Relaxed structures: Pnma NiGe(011) on P63mc BeO(10-10)

2 cells of NiGe(011) on 6 of BeO(10-10), with [100] along [1-210]; the film is strained by +1.2% and −2.5% in the plane and +0.4% along its normal. The learned potential PET-MAD placed the film on the substrate, for up to three pairs of terminations. DFT then relaxed up to 6 Å on each side of the interface, with the rest of the substrate held and the rest of the film rigid, and the same atoms of each slab alone.

The interface (84 Be, 32 Ge, 32 Ni and 84 O atoms), relaxed in r2SCAN+rVV10:
232
Lattice="5.3774 0 0 0 13.0987 0 0 0 40.96" pbc="T T F"
O 2.688 2.743 6.772
O 5.376 2.743 6.772
O 2.688 7.109 6.772
O 5.376 7.109 6.772
O 2.688 11.475 6.772
O 5.376 11.475 6.772
Be 2.687 4.226 6.995
Be 5.376 4.226 6.995
Be 2.687 8.592 6.995
Be 5.376 8.592 6.995
Be 2.687 12.959 6.995
Be 5.376 12.959 6.995
Be 1.344 2.197 7.406
Be 4.032 2.197 7.406
Be 1.344 6.563 7.406
Be 4.032 6.563 7.406
Be 1.344 10.929 7.406
Be 4.032 10.929 7.406
O 1.342 0.538 7.472
O 4.031 0.538 7.472
O 1.342 4.905 7.472
O 4.031 4.905 7.472
O 1.342 9.271 7.472
O 4.031 9.271 7.472
O 1.343 2.722 9.064
O 4.032 2.722 9.064
Be 1.344 4.351 9.095
Be 4.033 4.351 9.095
O 1.343 7.088 9.064
O 4.032 7.088 9.064
Be 1.344 8.717 9.095
Be 4.033 8.717 9.095
O 1.343 11.454 9.064
O 4.032 11.454 9.064
Be 1.344 13.084 9.095
Be 4.033 13.084 9.095
O 0 0.537 9.823
O 2.689 0.537 9.823
Be 0 2.193 9.816
Be 2.688 2.193 9.816
O 0 4.903 9.823
O 2.689 4.903 9.823
Be 0 6.559 9.816
Be 2.688 6.559 9.816
O 0 9.27 9.823
O 2.689 9.27 9.823
Be 0 10.925 9.816
Be 2.688 10.925 9.816
Be 0 0 11.377
Be 2.689 0 11.377
O 0 2.716 11.377
O 2.689 2.716 11.377
Be 0 4.366 11.377
Be 2.689 4.366 11.377
O 0 7.082 11.377
O 2.689 7.082 11.377
Be 0 8.732 11.377
Be 2.689 8.732 11.377
O 0 11.448 11.377
O 2.689 11.448 11.377
O 1.344 0.533 12.153
O 4.033 0.533 12.153
Be 1.344 2.183 12.153
Be 4.033 2.183 12.153
O 1.344 4.899 12.153
O 4.033 4.899 12.153
Be 1.344 6.549 12.153
Be 4.033 6.549 12.153
O 1.344 9.265 12.153
O 4.033 9.265 12.153
Be 1.344 10.915 12.153
Be 4.033 10.915 12.153
Be 1.344 0 13.706
Be 4.033 0 13.706
O 1.344 2.716 13.706
O 4.033 2.716 13.706
Be 1.344 4.366 13.706
Be 4.033 4.366 13.706
O 1.344 7.082 13.706
O 4.033 7.082 13.706
Be 1.344 8.732 13.706
Be 4.033 8.732 13.706
O 1.344 11.448 13.706
O 4.033 11.448 13.706
O 0 0.533 14.482
O 2.689 0.533 14.482
Be 0 2.183 14.482
Be 2.689 2.183 14.482
O 0 4.899 14.482
O 2.689 4.899 14.482
Be 0 6.549 14.482
Be 2.689 6.549 14.482
O 0 9.265 14.482
O 2.689 9.265 14.482
Be 0 10.915 14.482
Be 2.689 10.915 14.482
Be 0 0 16.034
Be 2.689 0 16.034
O 0 2.716 16.034
O 2.689 2.716 16.034
Be 0 4.366 16.034
Be 2.689 4.366 16.034
O 0 7.082 16.034
O 2.689 7.082 16.034
Be 0 8.732 16.034
Be 2.689 8.732 16.034
O 0 11.448 16.034
O 2.689 11.448 16.034
O 1.344 0.533 16.811
O 4.033 0.533 16.811
Be 1.344 2.183 16.811
Be 4.033 2.183 16.811
O 1.344 4.899 16.811
O 4.033 4.899 16.811
Be 1.344 6.549 16.811
Be 4.033 6.549 16.811
O 1.344 9.265 16.811
O 4.033 9.265 16.811
Be 1.344 10.915 16.811
Be 4.033 10.915 16.811
Be 1.342 0.004 18.376
Be 4.028 0.006 18.38
O 1.341 2.714 18.371
O 4.031 2.712 18.373
Be 1.343 4.377 18.37
Be 4.036 4.38 18.373
O 1.342 7.081 18.362
O 4.03 7.075 18.365
Be 1.343 8.737 18.369
Be 4.032 8.732 18.364
O 1.341 11.454 18.369
O 4.034 11.457 18.37
Be 2.684 2.174 19.111
Be 5.375 2.175 19.113
O 0.006 4.892 19.133
O 2.685 4.897 19.125
Be 0.004 6.536 19.116
Be 2.677 6.542 19.119
O 2.693 9.268 19.106
O 5.371 9.27 19.108
Be 2.688 10.895 19.103
Be 5.377 10.893 19.11
O 0.004 0.537 19.153
O 2.674 0.54 19.155
O 2.681 2.717 20.725
O 5.37 2.721 20.73
Be 2.707 4.398 20.735
O 2.683 7.074 20.713
O 5.363 7.072 20.687
Be 2.697 8.728 20.747
Be 5.36 8.729 20.749
O 2.69 11.467 20.703
O 5.375 11.464 20.742
Be 2.71 0.002 20.778
Be 5.334 0.003 20.768
Be 5.368 4.391 20.772
Be 4.027 6.429 21.239
Be 1.334 2.127 21.288
Be 4.026 2.074 21.283
O 1.341 9.285 21.327
Be 1.352 10.794 21.265
Be 4.026 10.786 21.263
O 4.023 0.571 21.423
O 1.36 4.904 21.437
O 4.032 4.927 21.406
Be 1.323 6.485 21.399
O 4.029 9.29 21.394
O 1.32 0.573 21.521
Ge 1.194 0.576 23.637
Ge 1.821 4.088 23.654
Ge 1.19 7.191 23.705
Ge 1.937 10.406 23.77
Ni 0.241 2.595 24.433
Ni 2.804 1.995 24.573
Ni 2.877 12.408 24.562
Ni 2.844 5.899 24.704
Ni 0.228 9.155 24.687
Ni 0.265 11.792 24.772
Ni 2.789 8.488 24.912
Ni 0.265 5.212 24.953
Ge 4.518 0.677 25.423
Ge 3.895 3.848 25.486
Ge 4.585 7.178 25.527
Ge 3.905 10.468 25.543
Ge 1.27 2.189 26.507
Ge 1.848 11.985 26.593
Ge 1.843 5.415 26.7
Ge 1.239 8.7 26.692
Ni 2.918 0.832 27.41
Ni 0.13 4.065 27.417
Ni 2.95 7.347 27.434
Ni 0.144 10.652 27.422
Ni 0.207 0.259 27.6
Ni 2.873 3.484 27.713
Ni 0.199 6.778 27.744
Ni 2.874 10.076 27.728
Ge 4.563 2.15 28.558
Ge 3.909 5.415 28.588
Ge 4.541 8.72 28.587
Ge 3.92 12.021 28.56
Ge 1.853 0.508 29.518
Ge 1.219 3.784 29.518
Ge 1.853 7.057 29.518
Ge 1.219 10.333 29.518
Ni 2.896 2.437 30.362
Ni 0.177 5.711 30.362
Ni 2.896 8.986 30.362
Ni 0.177 12.261 30.362
Ni 0.255 1.871 30.69
Ni 2.82 5.146 30.692
Ni 0.255 8.42 30.69
Ni 2.82 11.695 30.692
Ge 3.928 0.523 31.475
Ge 4.523 3.797 31.477
Ge 3.928 7.072 31.475
Ge 4.523 10.346 31.477
Ge 1.864 2.086 32.556
Ge 1.21 5.361 32.559
Ge 1.864 8.635 32.556
Ge 1.21 11.911 32.559
Ni 0.105 0.768 33.263
Ni 2.969 4.041 33.264
Ni 0.105 7.317 33.263
Ni 2.969 10.591 33.264
Ni 2.909 0.11 33.507
Ni 0.168 3.384 33.508
Ni 2.909 6.659 33.507
Ni 0.168 9.933 33.508
Ge 3.829 2.083 34.368
Ge 4.625 5.357 34.366
Ge 3.829 8.632 34.368
Ge 4.625 11.906 34.366

The strained slab of Pnma NiGe(011) alone (32 Ge and 32 Ni atoms), relaxed in r2SCAN+rVV10:
64
Lattice="5.3774 0 0 0 13.0987 0 0 0 24" pbc="T T F"
Ge 1.057 0.533 6.603
Ge 1.85 3.807 6.604
Ge 1.057 7.082 6.603
Ge 1.85 10.357 6.604
Ni 0.152 2.503 7.535
Ni 2.755 5.777 7.535
Ni 0.152 9.052 7.535
Ni 2.755 12.327 7.535
Ni 2.704 1.835 7.766
Ni 0.203 5.11 7.766
Ni 2.704 8.384 7.766
Ni 0.203 11.659 7.766
Ge 4.469 0.517 8.454
Ge 3.815 3.792 8.454
Ge 4.469 7.067 8.454
Ge 3.815 10.341 8.454
Ge 1.158 2.077 9.558
Ge 1.749 5.352 9.558
Ge 1.158 8.626 9.558
Ge 1.749 11.901 9.558
Ni 2.852 0.731 10.368
Ni 0.055 4.006 10.367
Ni 2.852 7.281 10.368
Ni 0.055 10.556 10.367
Ni 0.122 0.158 10.659
Ni 2.785 3.433 10.659
Ni 0.122 6.707 10.659
Ni 2.785 9.982 10.659
Ge 4.463 2.091 11.52
Ge 3.821 5.365 11.521
Ge 4.463 8.64 11.52
Ge 3.821 11.914 11.521
Ge 1.77 0.446 12.464
Ge 1.136 3.721 12.464
Ge 1.77 6.995 12.464
Ge 1.136 10.271 12.464
Ni 2.813 2.374 13.309
Ni 0.094 5.649 13.309
Ni 2.813 8.924 13.309
Ni 0.094 12.198 13.309
Ni 0.172 1.808 13.636
Ni 2.737 5.083 13.638
Ni 0.172 8.358 13.636
Ni 2.737 11.633 13.638
Ge 3.845 0.46 14.422
Ge 4.44 3.734 14.423
Ge 3.845 7.01 14.422
Ge 4.44 10.284 14.423
Ge 1.781 2.023 15.503
Ge 1.127 5.299 15.505
Ge 1.781 8.572 15.503
Ge 1.127 11.848 15.505
Ni 0.022 0.705 16.21
Ni 2.886 3.979 16.211
Ni 0.022 7.255 16.21
Ni 2.886 10.528 16.211
Ni 2.826 0.048 16.454
Ni 0.085 3.322 16.454
Ni 2.826 6.597 16.454
Ni 0.085 9.871 16.454
Ge 3.746 2.021 17.315
Ge 4.542 5.294 17.313
Ge 3.746 8.57 17.315
Ge 4.542 11.844 17.313
